Relaxed surfaces of GdDy3Ni4 (Pm)

Miller indices refer to the conventional cell with roughly a = 5.4 Å, b = 4.2 Å, c = 7.0 Å, beta = 90.2°. A slab's termination, or an adsorbate's site, needn't be the most stable one. Unless it was free, the lattice is the bulk crystal's, which may come from another functional.

A (10-1) slab (9 Dy, 3 Gd and 12 Ni atoms, net moment 22.2 μB), relaxed in r2SCAN with the first 10 atoms held:
24
Lattice="4.1433 0 0 0 8.8664 0 0 0 27.8595" pbc="T T F"
Dy 2.072 2.691 11.572
Gd 0 5.586 11.989
Dy 0 0.282 13.129
Ni 2.072 7.154 13.266
Ni 0 3.103 13.548
Ni 2.072 1.893 14.276
Ni 0 6.741 14.641
Dy 2.072 4.729 14.737
Dy 2.072 8.279 15.871
Gd 0 2.308 16.287
Gd 0 8.862 7.885
Dy 0 3.556 8.809
Ni 2.072 1.485 9.003
Ni 0 6.379 9.406
Ni 2.072 5.105 9.97
Ni 0 1.172 10.323
Dy 2.072 7.966 10.476
Dy 0 5.931 17.394
Ni 2.072 3.87 17.571
Ni 0 8.773 17.884
Ni 2.072 7.517 18.452
Ni 0 3.568 18.894
Dy 2.072 1.477 19.062
Dy 2.072 5.042 19.95

A (10-1) slab (18 Dy, 6 Gd and 24 Ni atoms, net moment 44.4 μB), relaxed in r2SCAN with the first 18 atoms held:
48
Lattice="4.1433 0 0 0 17.7328 0 0 0 28.2762" pbc="T T F"
Dy 2.072 2.691 11.989
Dy 2.072 11.558 11.989
Gd 0 5.586 12.405
Gd 0 14.453 12.405
Dy 0 0.282 13.545
Dy 0 9.148 13.545
Ni 2.072 7.154 13.683
Ni 2.072 16.021 13.683
Ni 0 3.103 13.965
Ni 0 11.969 13.965
Ni 2.072 1.893 14.693
Ni 2.072 10.76 14.693
Ni 0 6.741 15.057
Ni 0 15.607 15.057
Dy 2.072 4.729 15.154
Dy 2.072 13.595 15.154
Dy 2.072 8.279 16.287
Dy 2.072 17.146 16.287
Dy 2.072 6.091 7.872
Gd 0 9.122 8.168
Gd 0 17.691 8.289
Dy 0 12.546 9.217
Dy 0 3.495 9.288
Ni 2.072 1.424 9.423
Ni 2.072 10.506 9.43
Ni 0 6.457 9.487
Ni 0 15.301 9.827
Ni 2.072 5.101 10.322
Ni 2.072 14.006 10.408
Ni 0 10.071 10.725
Ni 0 1.129 10.753
Dy 2.072 8.019 10.798
Dy 2.072 16.846 10.91
Gd 0 2.296 16.704
Gd 0 11.14 16.7
Dy 0 5.918 17.797
Ni 2.072 3.897 17.983
Ni 2.072 12.662 17.974
Dy 0 14.736 18.055
Ni 0 8.726 18.308
Ni 0 17.692 18.263
Ni 2.072 16.635 18.788
Ni 2.072 7.459 18.867
Ni 0 12.082 19.071
Ni 0 3.588 19.313
Dy 2.072 1.55 19.499
Dy 2.072 10.223 19.499
Dy 2.072 5.059 20.374

A (101) slab (9 Dy, 3 Gd and 12 Ni atoms, net moment 22.2 μB), relaxed in r2SCAN with the first 10 atoms held:
24
Lattice="4.1433 0 0 0 8.9023 0 0 0 27.8202" pbc="T T F"
Dy 0 5.328 11.567
Dy 2.072 2.434 11.971
Dy 2.072 7.751 13.118
Ni 0 0.864 13.233
Ni 2.072 4.943 13.529
Ni 0 6.163 14.284
Ni 2.072 1.253 14.59
Gd 0 3.303 14.711
Dy 0 8.629 15.849
Dy 2.072 5.735 16.253
Dy 2.072 8.019 7.913
Dy 2.072 4.481 8.81
Ni 0 6.552 8.979
Ni 2.072 1.661 9.396
Ni 0 2.935 9.987
Ni 2.072 6.846 10.309
Gd 0 0.057 10.461
Dy 2.072 2.094 17.359
Ni 0 4.176 17.519
Ni 2.072 8.154 17.836
Ni 0 0.53 18.415
Ni 2.072 4.461 18.828
Gd 0 6.586 19.048
Dy 0 2.994 19.904

A (100) slab (6 Dy, 2 Gd and 8 Ni atoms, net moment 14.7 μB), relaxed in r2SCAN with the first 8 atoms held:
16
Lattice="4.1433 0 0 0 7.0503 0 0 0 24.8778" pbc="T T F"
Ni 0 2.532 10.429
Dy 2.072 4.502 10.466
Dy 2.072 0.996 11.733
Ni 0 6.033 11.782
Ni 2.072 5.518 13.096
Dy 0 3.541 13.169
Gd 0 0.023 14.438
Ni 2.072 2.044 14.494
Dy 0 3.459 7.814
Ni 2.072 5.266 8.016
Gd 0 7.045 8.946
Ni 2.072 2.094 9.153
Ni 0 2.486 15.766
Dy 2.072 4.528 15.926
Ni 0 6.273 16.879
Dy 2.072 1.072 17.087

A (012) slab (12 Dy, 4 Gd and 16 Ni atoms, net moment 29.9 μB), relaxed in r2SCAN with the first 16 atoms held:
32
Lattice="5.4061 0 0 -0.0295 10.88 0 0 0 24.4153" pbc="T T F"
Ni 4.061 2.582 10.409
Ni 0.038 7.992 10.375
Gd 0.003 0 10.572
Dy 4.126 5.441 10.573
Dy 1.427 3.233 11.175
Dy 2.679 8.664 11.164
Ni 1.382 6.087 11.333
Ni 2.749 0.667 11.356
Ni 0.038 4.837 13.06
Ni 4.032 10.306 13.094
Dy 4.126 2.285 13.258
Gd 5.38 7.724 13.257
Dy 2.679 5.508 13.849
Dy 1.427 0.078 13.86
Ni 1.382 2.932 14.017
Ni 2.719 8.391 14.04
Gd 5.348 3.124 7.912
Ni 0.036 0.236 7.975
Ni 4.105 5.713 7.992
Dy 4.175 8.549 7.959
Dy 2.725 0.893 8.56
Dy 1.412 6.341 8.551
Ni 2.698 3.785 8.731
Ni 1.429 9.205 8.712
Ni 5.392 1.721 15.692
Ni 4.091 7.19 15.716
Gd -0.007 4.613 15.915
Dy 4.084 10.058 15.881
Dy 2.627 2.383 16.446
Ni 2.695 5.261 16.441
Ni 1.378 10.693 16.439
Dy 1.46 7.848 16.466

A (20-1) slab (15 Dy, 5 Gd and 20 Ni atoms, net moment 37.2 μB), relaxed in r2SCAN with the first 12 atoms held:
40
Lattice="4.1433 0 0 0 15.0802 0 0 0 26.5918" pbc="T T F"
Ni 2.072 8.447 11.319
Ni 2.072 12.191 11.26
Ni 0 4.645 12.745
Ni 0 8.443 12.755
Dy 0 1.821 13.147
Gd 0 13.162 13.07
Dy 2.072 6.542 13.421
Dy 2.072 10.269 13.495
Ni 2.072 3.693 13.787
Ni 2.072 15.029 13.847
Ni 0 11.226 15.272
Ni 0 15.025 15.282
Gd 0 0.22 8.014
Ni 0 6.519 7.979
Dy 0 3.785 8.062
Ni 0 10.344 8.07
Dy 2.072 8.438 8.298
Dy 2.072 12.176 8.519
Ni 2.072 1.903 8.819
Ni 2.072 5.571 8.811
Ni 0 13.203 10.065
Ni 0 1.879 10.191
Gd 0 6.583 10.553
Dy 0 10.309 10.648
Dy 2.072 15.02 10.836
Dy 2.072 3.699 10.964
Gd 0 4.64 15.593
Dy 0 8.421 15.713
Dy 2.072 13.136 15.923
Dy 2.072 1.768 16.012
Ni 2.072 6.494 16.381
Ni 2.072 10.23 16.457
Ni 0 2.774 17.74
Ni 0 6.476 17.757
Gd 0 11.256 18.079
Dy 0 15.024 18.261
Dy 2.072 4.586 18.511
Dy 2.072 8.13 18.491
Ni 2.072 13.125 18.504
Ni 2.072 1.86 18.571

A (201) slab (15 Dy, 5 Gd and 20 Ni atoms, net moment 36.7 μB), relaxed in r2SCAN with the first 12 atoms held:
40
Lattice="4.1433 0 0 0 15.1225 0 0 0 26.5703" pbc="T T F"
Ni 0 9.45 11.308
Ni 0 13.203 11.319
Ni 2.072 13.192 12.731
Ni 2.072 1.909 12.758
Dy 2.072 8.482 13.074
Dy 2.072 4.718 13.158
Gd 0 0.001 13.428
Dy 0 11.372 13.506
Ni 0 2.866 13.828
Ni 0 6.618 13.84
Ni 2.072 6.607 15.251
Ni 2.072 10.447 15.278
Ni 2.072 0.026 8.006
Dy 2.072 2.743 8.089
Dy 2.072 6.28 8.089
Ni 2.072 11.231 8.082
Gd 0 13.186 8.259
Dy 0 9.423 8.539
Ni 0 4.623 8.834
Ni 0 0.943 8.852
Ni 2.072 8.432 10.086
Ni 2.072 4.623 10.212
Dy 2.072 15.051 10.56
Dy 2.072 11.316 10.662
Gd 0 6.603 10.871
Dy 0 2.806 10.984
Dy 2.072 1.923 15.603
Dy 2.072 13.243 15.719
Gd 0 8.527 15.919
Dy 0 4.79 16.01
Ni 0 0.067 16.368
Ni 0 11.469 16.5
Ni 2.072 0.071 17.73
Ni 2.072 3.808 17.727
Dy 2.072 10.417 18.038
Dy 2.072 6.641 18.266
Gd 0 1.987 18.54
Ni 0 8.574 18.5
Dy 0 13.542 18.484
Ni 0 4.736 18.571
